Relaxed point defects in Hf2CN4 (P-3m1)

Each is one defect in a periodic cell, named by the atoms that it adds and removes. Nearby atoms may have rearranged, and its site needn't be the most stable one. Unless it was free, the lattice is the bulk crystal's, which may come from another functional.

Pt in place of one Hf atom (C9Hf17N36Pt), loosely relaxed in r2SCAN:
63
Lattice="5.272 -3.0438 -8.0402 0 6.0876 -8.0402 5.272 3.0438 8.0402" pbc="T T T"
N 5.273 3.099 -14.888
N 5.272 1.026 -12.947
N 3.701 4.162 -12.889
N 6.841 4.167 -12.881
Hf 5.271 1.029 -10.777
Hf 3.533 4.07 -10.698
Hf 7.012 4.074 -10.707
N 5.273 5.072 -10.713
N 5.249 2.756 -9.197
C 3.551 -0.021 -8.09
C 7.001 -0.014 -8.085
C 5.265 2.846 -7.98
N 3.566 -0.021 -6.85
N 6.985 -0.02 -6.845
N 1.72 3.031 -6.845
N 8.822 3.03 -6.842
N 3.43 6.141 -6.752
N 7.094 6.122 -6.756
N 5.278 2.959 -6.749
Pt 5.272 -1.015 -5.847
Hf 5.274 5.07 -5.367
Hf 3.553 1.981 -5.33
Hf 6.999 1.983 -5.333
Hf 1.737 5.123 -5.329
Hf 8.809 5.12 -5.331
N 1.769 1.01 -4.913
N 8.779 1.012 -4.908
N 3.501 4.05 -4.907
N 7.042 4.051 -4.905
N 5.272 7.117 -4.908
N 5.276 0.8 -4.843
N 3.544 2.022 -3.206
N 7.009 2.025 -3.21
N 1.767 5.095 -3.204
N 5.275 5.071 -3.222
N 8.781 5.094 -3.209
Hf 3.526 4.068 -2.756
Hf 7.019 4.068 -2.758
Hf 5.272 7.09 -2.761
Hf 1.772 1.009 -2.742
Hf 5.277 0.993 -2.664
Hf 8.777 1.013 -2.735
N 1.755 3.043 -1.264
N 8.794 3.031 -1.27
N 5.272 3.068 -1.264
N 3.538 6.073 -1.263
N 7.012 6.078 -1.266
N 3.265 0.119 -1.162
N 7.279 0.146 -1.163
C 10.541 0.036 -0.048
C 5.271 3.078 -0.031
C 3.547 6.072 -0.03
C 6.999 6.074 -0.033
C 3.339 0.092 0.056
C 7.194 0.094 0.054
N 5.271 3.081 1.197
Hf 3.462 2.024 2.707
Hf 7.087 2.023 2.707
Hf 5.276 5.072 2.653
N 3.503 2.011 4.829
N 7.048 2.01 4.827
N 5.28 5.07 4.837
N 5.263 3.044 6.773

Pt in place of one Hf atom (C9Hf17N36Pt, charge +2), loosely relaxed in r2SCAN:
63
Lattice="5.272 -3.0438 -8.0402 0 6.0876 -8.0402 5.272 3.0438 8.0402" pbc="T T T"
N 5.235 3.099 -14.859
N 3.641 4.19 -12.96
N 5.29 1.039 -12.889
Hf 5.285 1.032 -10.758
Hf 3.661 4.072 -10.811
Hf 7.201 3.963 -10.324
N 5.306 3.046 -9.209
C 7.01 -0.006 -8.059
C 5.263 3.025 -7.977
C 7.039 6.101 -7.974
N 3.436 0.052 -6.909
N 6.966 0.005 -6.818
N 1.719 3.026 -6.805
N 5.246 3.01 -6.751
N 3.179 6.275 -6.838
N 8.833 3.026 -6.73
N 7.061 6.134 -6.749
Pt 5.152 -0.947 -5.935
Hf 3.499 2.028 -5.353
Hf 7.002 1.991 -5.331
Hf 1.685 5.15 -5.276
Hf 5.279 5.065 -5.295
Hf 8.807 5.116 -5.334
N 5.225 0.843 -4.92
N 1.753 1.018 -4.865
N 8.776 0.988 -4.85
N 7.049 4.049 -4.869
N 3.465 4.093 -4.886
N 5.222 7.126 -4.889
N 6.443 -1.705 -4.612
N 5.689 -1.258 -3.33
N 3.586 1.977 -3.185
N 6.983 1.994 -3.192
N 5.28 5.073 -3.196
N 8.792 5.127 -3.194
N 1.804 5.137 -3.147
Hf 5.335 0.877 -2.768
Hf 1.774 1.006 -2.751
Hf 8.783 0.997 -2.719
Hf 3.564 4.017 -2.714
Hf 7.019 4.065 -2.703
Hf 5.333 7.088 -2.713
N 8.768 3.045 -1.324
N 3.764 -0.139 -1.185
N 7.026 -0.046 -1.165
N 1.781 3.033 -1.24
N 5.28 3.118 -1.23
N 6.975 6.041 -1.231
N 3.628 6.019 -1.143
C 8.738 3.071 -0.101
C 3.473 0.023 0.009
C 10.528 0.019 -0.02
C 5.271 3.105 0.001
C 6.982 6.056 0.001
C 3.608 6.037 0.088
N 5.262 3.089 1.235
Hf 7.023 2.043 2.689
Hf 5.273 5.072 2.689
Hf 3.418 2.054 2.762
N 3.479 1.956 4.889
N 7.109 1.995 4.857
N 5.276 5.072 4.873
N 5.273 3.023 6.799

Pt in place of one Hf atom (C9Hf17N36Pt, charge +4), loosely relaxed in r2SCAN:
63
Lattice="5.272 -3.0438 -8.0402 0 6.0876 -8.0402 5.272 3.0438 8.0402" pbc="T T T"
N 5.203 3.146 -14.806
N 5.289 1.031 -12.897
N 3.576 4.175 -12.848
N 6.729 4.23 -12.769
Hf 5.3 1.034 -10.763
Hf 3.521 4.015 -10.704
Hf 7.211 3.954 -10.243
N 5.264 3.206 -9.245
C 3.603 -0.059 -8.076
C 1.768 3.051 -8.051
C 6.931 0.03 -8.014
C 5.233 3.097 -8.008
C 6.968 6.095 -8.01
N 3.236 6.243 -6.891
N 3.606 -0.054 -6.828
N 6.905 0.015 -6.766
N 5.234 2.981 -6.79
N 1.74 3.059 -6.819
N 7.075 6.155 -6.793
N 8.836 3.021 -6.747
Pt 5.127 -0.929 -5.725
Hf 1.724 5.075 -5.357
Hf 3.487 2.045 -5.337
Hf 7.008 1.988 -5.321
Hf 5.29 5.06 -5.313
Hf 8.808 5.108 -5.318
N 1.757 1.013 -4.873
N 8.78 0.992 -4.858
N 7.052 4.044 -4.887
N 3.486 4.09 -4.884
N 5.23 7.11 -4.888
N 5.198 0.908 -4.813
N 5.887 -1.366 -3.789
N 3.544 2.039 -3.158
N 7.009 2.015 -3.179
N 5.292 5.061 -3.185
N 8.791 5.093 -3.173
N 1.795 5.182 -3.179
Hf 1.774 1.009 -2.732
Hf 5.312 1.027 -2.669
Hf 8.783 0.987 -2.721
Hf 3.537 4.062 -2.715
Hf 7.029 4.058 -2.706
Hf 5.281 7.083 -2.717
N 3.736 -0.122 -1.262
N 6.883 -0.076 -1.207
N 5.293 3.015 -1.247
N 8.809 3.014 -1.247
N 1.712 3.106 -1.193
N 3.583 6.049 -1.162
N 7.065 6.086 -1.246
C 3.492 0.013 -0.049
C 10.464 0.067 0.027
C 5.271 3.031 -0.013
C 3.583 6.051 0.08
N 5.25 3.049 1.219
Hf 7.003 2.041 2.705
Hf 3.497 2.06 2.679
Hf 5.274 5.07 2.698
N 3.437 1.943 4.856
N 7.036 2.003 4.886
N 5.28 5.068 4.882
N 5.182 3.046 6.847

Pt in place of one Hf atom (C9Hf17N36Pt, charge -2), loosely relaxed in r2SCAN:
63
Lattice="5.272 -3.0438 -8.0402 0 6.0876 -8.0402 5.272 3.0438 8.0402" pbc="T T T"
N 5.27 2.581 -14.916
N 7.056 4.04 -12.925
N 5.346 0.945 -12.823
Hf 6.983 4.089 -10.872
Hf 3.479 3.998 -10.792
Hf 5.325 0.972 -10.692
N 5.234 3.102 -9.337
C 5.189 3.166 -8.106
C 3.604 -0.052 -7.986
N 7.432 0.233 -6.879
N 5.144 3.215 -6.885
N 6.827 6.123 -6.883
N 3.432 0.045 -6.768
N 1.786 2.942 -6.826
N 8.848 3.006 -6.762
N 3.501 6.104 -6.817
Hf 5.258 5.076 -5.367
Hf 7.177 2.017 -5.318
Hf 3.504 2.067 -5.326
Hf 8.87 4.948 -5.316
Hf 1.744 5.126 -5.334
Pt 4.49 -0.562 -5.043
N 5.376 1.24 -4.902
N 3.489 4.09 -4.867
N 7.027 4.058 -4.907
N 8.654 6.899 -4.901
N 5.229 7.101 -4.864
N 1.762 1.005 -4.819
N 8.878 0.979 -4.781
N 5.193 -0.97 -3.189
N 3.525 2.059 -3.162
N 5.289 5.06 -3.197
N 7.134 2.043 -3.132
N 8.826 4.974 -3.134
N 1.768 5.092 -3.124
Hf 5.305 1.079 -2.755
Hf 1.795 0.989 -2.675
Hf 8.852 0.991 -2.653
Hf 3.513 4.08 -2.71
Hf 7.033 4.056 -2.743
Hf 5.255 7.092 -2.709
N 6.961 -0.002 -1.295
N 1.797 3.061 -1.255
N 3.439 0.029 -1.231
N 8.957 2.945 -1.16
N 5.331 3.014 -1.242
N 3.677 5.99 -1.173
N 7.078 6.036 -1.243
C 6.888 0.013 -0.063
C 3.468 0.024 -0.005
C 5.351 3.04 -0.009
C 1.967 3.163 -0.031
C 3.627 6.019 0.047
C 7.068 6.01 -0.011
C 5.279 8.885 -0.03
N 5.371 3.067 1.216
Hf 3.46 2.008 2.704
Hf 6.991 2.008 2.714
Hf 5.325 5.037 2.749
N 3.507 2.01 4.918
N 7.011 1.998 4.875
N 5.33 5.038 4.924
N 5.287 2.988 6.786

Pt in place of one Hf atom (C9Hf17N36Pt, charge -4), loosely relaxed in r2SCAN:
63
Lattice="5.272 -3.0438 -8.0402 0 6.0876 -8.0402 5.272 3.0438 8.0402" pbc="T T T"
N 5.299 2.614 -14.97
N 5.306 0.975 -12.874
N 7.016 4.085 -12.871
Hf 3.565 4.057 -10.893
Hf 7.082 4.065 -10.818
Hf 5.283 0.981 -10.704
N 5.354 5.072 -10.474
N 5.181 2.587 -9.17
C 5.18 2.932 -8.006
N 7.398 0.221 -6.918
N 1.75 3.031 -6.845
N 8.804 3.032 -6.825
N 5.168 3.276 -6.827
N 6.84 6.023 -6.785
N 3.488 6.123 -6.733
Hf 3.458 2.004 -5.391
Hf 7.14 2.027 -5.351
Hf 8.821 4.976 -5.354
Hf 5.253 5.074 -5.379
Hf 1.727 5.141 -5.325
Pt 4.573 -0.578 -4.973
N 5.34 1.255 -4.987
N 8.705 6.929 -4.977
N 7.019 4.039 -4.888
N 3.468 4.068 -4.877
N 5.274 7.116 -4.876
N 1.697 1.02 -4.838
N 8.851 0.998 -4.834
N 3.5 2.031 -3.208
N 7.081 1.998 -3.185
N 8.808 5.032 -3.206
N 1.749 5.076 -3.15
N 5.275 5.052 -3.2
Hf 5.272 1.02 -2.861
Hf 3.498 4.041 -2.759
Hf 7.051 4.037 -2.759
Hf 5.319 7.1 -2.759
Hf 1.763 1.002 -2.694
Hf 8.846 1.016 -2.662
N 8.834 3.032 -1.374
N 1.785 3.036 -1.294
N 5.29 3.001 -1.27
N 7.026 6.046 -1.262
N 3.562 6.059 -1.238
N 3.171 0.19 -1.115
N 7.545 0.229 -1.064
C 8.498 3.165 -0.192
C 1.946 3.144 -0.071
C 5.323 8.912 -0.083
C 5.259 3.01 -0.038
C 3.546 6.068 -0.015
C 7.025 6.061 -0.031
C 3.325 0.116 0.082
C 7.192 0.082 0.083
N 8.16 3.306 0.958
N 5.233 3.024 1.187
Hf 7.065 2.051 2.647
Hf 3.479 2.02 2.708
Hf 5.289 5.063 2.72
N 7.07 2.011 4.839
N 3.566 2.031 4.879
N 5.305 5.063 4.879
N 5.342 3.012 6.734

Pt in place of one Hf atom (C9Hf17N36Pt, charge -3, atomic moments summing to 0.8 μB), loosely relaxed in r2SCAN:
63
Lattice="5.272 -3.0438 -8.0402 0 6.0876 -8.0402 5.272 3.0438 8.0402" pbc="T T T"
N 5.297 2.595 -14.924
N 7.052 4.049 -12.874
N 5.346 0.958 -12.841
Hf 3.497 3.997 -10.823
Hf 7.048 4.057 -10.826
Hf 5.322 0.975 -10.688
N 5.241 2.87 -9.279
C 1.794 2.995 -8.057
C 5.213 3.052 -8.066
N 3.122 0.208 -6.924
N 7.432 0.208 -6.886
N 5.181 3.229 -6.856
N 6.831 6.074 -6.855
N 1.768 2.985 -6.832
N 8.845 3.009 -6.792
N 3.5 6.103 -6.758
Hf 3.497 2.014 -5.355
Hf 5.278 5.066 -5.366
Hf 7.172 2.015 -5.333
Hf 8.865 4.96 -5.333
Hf 1.756 5.125 -5.32
Pt 4.57 -0.606 -4.93
N 5.384 1.24 -4.93
N 7.048 4.045 -4.91
N 3.506 4.065 -4.873
N 8.662 6.897 -4.931
N 5.263 7.097 -4.871
N 1.736 1.018 -4.809
N 8.879 0.98 -4.802
N 3.531 2.039 -3.166
N 7.127 2.03 -3.177
N 5.306 5.043 -3.192
N 8.836 4.987 -3.182
N 1.784 5.067 -3.139
N 5.26 -1.001 -2.865
Hf 5.317 1.068 -2.788
Hf 1.788 0.991 -2.67
Hf 8.849 0.989 -2.651
Hf 7.071 4.039 -2.747
Hf 3.529 4.053 -2.732
Hf 5.288 7.085 -2.732
N 1.795 3.043 -1.261
N 8.855 3.012 -1.277
N 3.319 0.078 -1.161
N 7.189 0.093 -1.238
N 5.334 2.993 -1.244
N 3.629 6.021 -1.205
N 7.091 6.048 -1.25
C 8.63 3.128 -0.072
C 7.008 0.037 -0.025
C 5.326 3.023 -0.011
C 1.967 3.141 -0.038
C 3.602 6.036 0.018
C 5.3 8.899 -0.038
C 3.404 0.051 0.053
N 5.318 3.055 1.213
Hf 3.475 2.004 2.717
Hf 7.038 2.037 2.684
Hf 5.317 5.05 2.75
N 3.543 2.008 4.899
N 7.029 2.002 4.866
N 5.316 5.046 4.919
N 5.302 3.003 6.78

Pt in place of one Hf atom (C9Hf17N36Pt, charge -1, atomic moments summing to 0.8 μB), loosely relaxed in r2SCAN:
63
Lattice="5.272 -3.0438 -8.0402 0 6.0876 -8.0402 5.272 3.0438 8.0402" pbc="T T T"
N 5.266 2.586 -14.927
N 7.064 4.039 -12.931
N 5.327 0.958 -12.827
Hf 6.991 4.081 -10.879
Hf 5.316 0.988 -10.703
Hf 3.481 4.012 -10.725
N 5.227 3.121 -9.314
C 5.211 3.148 -8.081
C 3.559 -0.025 -8.003
C 1.805 2.984 -8.038
N 7.43 0.23 -6.889
N 5.192 3.165 -6.857
N 6.9 6.101 -6.855
N 3.427 0.049 -6.778
N 1.78 2.949 -6.814
N 8.847 3.006 -6.772
N 3.516 6.095 -6.822
Hf 7.168 2.014 -5.352
Hf 8.867 4.955 -5.351
Hf 3.491 2.073 -5.328
Hf 1.74 5.126 -5.338
Hf 5.27 5.068 -5.345
Pt 4.503 -0.574 -5.043
N 5.362 1.194 -4.937
N 7.049 4.044 -4.892
N 3.493 4.09 -4.866
N 8.684 6.932 -4.938
N 5.232 7.096 -4.866
N 1.756 1.012 -4.809
N 8.859 0.989 -4.785
N 5.191 -0.968 -3.197
N 3.538 2.047 -3.17
N 8.818 5.026 -3.15
N 5.303 5.052 -3.185
N 7.086 2.021 -3.149
N 1.768 5.085 -3.127
Hf 1.781 0.997 -2.671
Hf 8.834 0.991 -2.665
Hf 5.292 1.072 -2.69
Hf 7.044 4.048 -2.734
Hf 3.517 4.077 -2.705
Hf 5.26 7.09 -2.706
N 6.936 -0.009 -1.273
N 1.795 3.049 -1.265
N 3.468 0.013 -1.238
N 5.32 2.984 -1.229
N 8.874 2.994 -1.182
N 3.672 5.995 -1.185
N 7.102 6.064 -1.23
C 3.489 0.012 -0.008
C 6.915 0 -0.04
C 5.343 3.024 0.003
C 1.965 3.155 -0.041
C 3.625 6.021 0.035
C 5.284 8.891 -0.04
N 5.367 3.064 1.227
Hf 3.462 2.013 2.697
Hf 6.977 2.022 2.711
Hf 5.313 5.044 2.742
N 3.511 2.012 4.916
N 7.03 1.992 4.867
N 5.309 5.05 4.924
N 5.302 2.997 6.775

Pt in place of one Hf atom (C9Hf17N36Pt, charge +1, atomic moments summing to 0.7 μB), loosely relaxed in r2SCAN:
63
Lattice="5.272 -3.0438 -8.0402 0 6.0876 -8.0402 5.272 3.0438 8.0402" pbc="T T T"
N 5.282 3.091 -14.87
N 5.273 1.023 -12.931
N 3.714 4.165 -12.872
N 6.842 4.167 -12.875
Hf 5.27 1.024 -10.782
Hf 3.492 4.041 -10.688
Hf 7.048 4.049 -10.7
N 5.261 2.975 -9.238
C 5.268 -3.009 -8.07
C 3.549 -0.023 -8.07
C 7.002 -0.014 -8.071
C 5.266 2.945 -8.009
N 3.559 -0.016 -6.83
N 6.996 -0.02 -6.83
N 5.27 2.923 -6.777
N 1.719 3.022 -6.831
N 8.822 3.032 -6.833
N 3.422 6.138 -6.778
N 7.155 6.16 -6.785
Pt 5.276 -1.015 -5.835
Hf 3.544 1.98 -5.333
Hf 7.013 1.984 -5.338
Hf 1.732 5.114 -5.337
Hf 5.264 5.074 -5.338
Hf 8.817 5.109 -5.338
N 1.766 1.01 -4.894
N 8.785 1.013 -4.893
N 3.501 4.049 -4.904
N 7.034 4.057 -4.907
N 5.275 7.118 -4.905
N 5.279 0.798 -4.835
N 3.543 2.028 -3.197
N 7.009 2.031 -3.202
N 1.766 5.091 -3.202
N 5.27 5.073 -3.211
N 8.774 5.087 -3.202
N 5.268 -1.02 -2.901
Hf 1.772 1.008 -2.743
Hf 5.276 1.036 -2.657
Hf 8.782 1.018 -2.743
Hf 3.519 4.067 -2.735
Hf 7.016 4.066 -2.738
Hf 5.268 7.095 -2.736
N 1.747 3.043 -1.251
N 8.796 3.023 -1.251
N 5.272 3.07 -1.254
N 3.532 6.076 -1.255
N 7.009 6.074 -1.253
N 3.447 0.033 -1.199
N 7.059 0.022 -1.203
C 3.432 0.044 0.03
C 7.109 0.049 0.026
C 5.274 3.082 -0.02
C 3.543 6.075 -0.02
C 6.996 6.068 -0.019
N 5.276 3.087 1.208
Hf 3.465 2.035 2.701
Hf 7.088 2.032 2.707
Hf 5.277 5.073 2.664
N 3.504 2.013 4.834
N 7.043 2.005 4.84
N 5.282 5.069 4.85
N 5.253 3.051 6.789

Pt in place of one Hf atom (C9Hf17N36Pt, charge +3, atomic moments summing to 0.8 μB), loosely relaxed in r2SCAN:
63
Lattice="5.272 -3.0438 -8.0402 0 6.0876 -8.0402 5.272 3.0438 8.0402" pbc="T T T"
N 5.266 3.12 -14.834
N 5.289 1.036 -12.898
N 3.62 4.204 -12.914
Hf 5.283 1.052 -10.761
Hf 3.585 4.079 -10.744
Hf 7.235 3.94 -10.372
N 5.338 3.02 -9.233
C 6.987 -0.006 -8.039
C 5.301 2.993 -7.999
C 1.739 3.085 -8.041
C 7.086 6.086 -8
N 3.417 0.057 -6.919
N 6.96 -0.029 -6.793
N 5.28 2.975 -6.772
N 8.856 3.015 -6.766
N 1.732 3.119 -6.804
N 7.105 6.123 -6.774
N 3.179 6.276 -6.794
Pt 5.117 -0.928 -5.888
Hf 3.503 2 -5.359
Hf 1.756 5.013 -5.364
Hf 6.993 1.968 -5.33
Hf 5.332 5.037 -5.31
Hf 8.822 5.133 -5.335
N 5.2 0.851 -4.877
N 1.733 1.032 -4.872
N 8.777 0.991 -4.86
N 3.525 4.045 -4.899
N 7.088 4.026 -4.882
N 5.292 7.101 -4.903
N 6.244 -1.582 -4.44
N 5.623 -1.221 -3.282
N 3.552 1.989 -3.165
N 6.972 1.987 -3.191
N 1.821 5.139 -3.228
N 5.299 5.061 -3.2
N 8.79 5.141 -3.194
Hf 5.289 0.941 -2.703
Hf 1.738 1.026 -2.744
Hf 8.766 0.987 -2.722
Hf 3.564 4.027 -2.72
Hf 7.048 4.048 -2.722
Hf 5.323 7.083 -2.72
N 8.751 3.055 -1.334
N 7.07 -0.057 -1.193
N 1.753 3.065 -1.22
N 5.272 3.056 -1.23
N 3.606 6.025 -1.18
N 7.019 6.088 -1.229
N 3.771 -0.142 -1.137
C 8.721 3.078 -0.112
C 3.473 0.024 0.049
C 10.52 0.036 0.002
C 5.23 3.043 -0.002
C 3.607 6.035 0.057
N 5.195 3.031 1.234
Hf 3.568 2.06 2.676
Hf 7.049 2.056 2.681
Hf 5.253 5.084 2.694
N 3.483 1.938 4.808
N 7.082 2.018 4.876
N 5.251 5.086 4.874
N 5.233 3.027 6.82
